Relaxed structures from a DFT study of N at the coincidence interface of W(001) with TiN(001)

They can include metastable forms and reference structures, such as a clean host or a free molecule. Learned potentials proposed many of the starting structures, and made any amorphous part.

A slab (N37Ti36W71), relaxed in r2SCAN with the first 26 atoms held:
144
Lattice="6.3378 6.3378 0 -6.3378 6.3378 0 0 0 34.14" pbc="T T F"
N 4.22 8.4 12.74
Ti -2.116 4.141 12.835
Ti 2.026 4.206 12.84
N -2.119 6.201 12.781
Ti 0.068 2.067 12.921
N -0.037 4.132 12.942
Ti -4.272 6.193 12.874
Ti 0.036 6.19 12.873
Ti 2.041 8.398 12.907
Ti 0.068 10.536 12.866
Ti 4.22 6.175 13.001
N 2.133 6.314 12.973
N 6.306 6.317 12.971
N -4.193 8.297 13.003
N -0.04 8.288 12.989
Ti -2.117 8.389 13.007
N 2.137 10.468 12.963
N -2.12 10.441 13.229
W -0.519 0.673 15.1
W -3.765 3.986 15.102
W -0.496 3.985 15.098
W 2.596 7.008 15.104
W -3.68 7.329 15.145
W -0.574 7.338 15.132
W 2.849 3.907 15.223
W -0.785 10.265 15.238
N -0.006 2.019 6.5
N -2.118 4.13 6.495
N 2.115 4.128 6.528
N -4.228 6.247 6.506
N -0.008 6.248 6.504
N 4.22 6.243 6.501
N -2.117 8.356 6.508
N 2.109 8.356 6.502
N -0.012 10.466 6.529
Ti 4.22 8.356 6.644
Ti -0.005 4.129 6.667
Ti -2.118 6.244 6.652
Ti 2.112 6.244 6.678
Ti -4.227 8.355 6.68
Ti -0.008 8.356 6.68
Ti -2.117 10.469 6.691
Ti 2.108 10.468 6.669
Ti -0.009 12.582 6.679
N -2.118 6.246 8.644
N 4.221 8.355 8.639
Ti 0.002 2.017 8.665
Ti -2.119 4.134 8.656
N -0.006 4.129 8.655
Ti 2.105 4.136 8.712
Ti -4.238 6.241 8.677
Ti 0.003 6.241 8.674
N 2.113 6.247 8.68
Ti 4.22 6.242 8.66
N -4.227 8.359 8.685
Ti -2.118 8.358 8.667
N -0.009 8.359 8.684
Ti 2.101 8.356 8.668
N -2.117 10.469 8.699
Ti -0.002 10.473 8.713
N 2.108 10.468 8.659
N -0.01 12.584 8.683
Ti -0.018 4.121 10.746
N 0.006 2.023 10.804
N -2.119 4.132 10.767
N 2.114 4.132 10.808
N -4.233 6.245 10.793
N -0.003 6.245 10.791
N 4.22 6.23 10.835
Ti -2.118 6.288 10.802
Ti 2.136 6.276 10.796
Ti -4.198 8.348 10.82
Ti -0.041 8.347 10.816
Ti 4.224 8.324 10.817
N -2.118 8.373 10.847
N 2.097 8.361 10.803
Ti -2.115 10.46 10.843
N -0.012 10.47 10.819
Ti 2.116 10.46 10.755
Ti -0.033 12.614 10.8
W -2.131 2.386 16.592
W 1.019 2.396 16.636
W -5.287 5.554 16.624
W -2.129 5.566 16.598
W 1.024 5.553 16.619
W 1.054 8.736 16.639
W 4.202 5.591 16.713
W -2.131 8.707 16.781
W -3.707 3.979 18.244
W -0.557 3.978 18.244
W -0.543 0.817 18.254
W 2.608 3.983 18.28
W -3.725 7.13 18.265
W -0.537 7.131 18.262
W 2.616 7.156 18.26
W -0.535 10.319 18.284
W -2.132 2.397 19.807
W 1.031 2.392 19.828
W -5.299 5.561 19.829
W -2.132 5.557 19.816
W 1.036 5.563 19.831
W 1.043 8.731 19.832
W 4.206 5.568 19.853
W -2.131 8.731 19.871
W -0.549 0.807 21.405
W -3.719 3.977 21.406
W -0.548 3.98 21.413
W 2.62 3.978 21.43
W -3.715 7.147 21.415
W -0.545 7.149 21.413
W 2.623 7.147 21.423
W -0.547 10.315 21.431
W -2.128 2.393 22.974
W 1.038 2.397 22.988
W -5.298 5.562 22.992
W -2.123 5.562 22.988
W 1.038 5.56 23.005
W 4.203 5.557 23.033
W -2.133 8.733 23.044
W 1.037 8.728 23.008
W -0.565 0.811 24.529
W -3.696 3.975 24.553
W -0.548 3.994 24.59
W 2.6 3.969 24.602
W -0.564 7.135 24.553
W 2.628 7.147 24.591
W -3.694 7.156 24.561
W -0.545 10.313 24.602
W -2.1 2.402 26.118
W 1.009 2.36 26.136
W -5.249 5.605 26.114
W 4.185 5.547 26.248
W -2.113 5.586 26.194
W 1.023 5.577 26.204
W 1.015 8.704 26.181
W -2.119 8.701 26.308
W -0.598 0.704 27.598
W -3.751 3.842 27.59
W -0.522 7.069 27.583
W -3.851 7.195 27.608
W 2.776 7.377 27.645
W 2.303 3.882 27.718
W -0.207 10.51 27.704
N -2.144 10.31 27.781
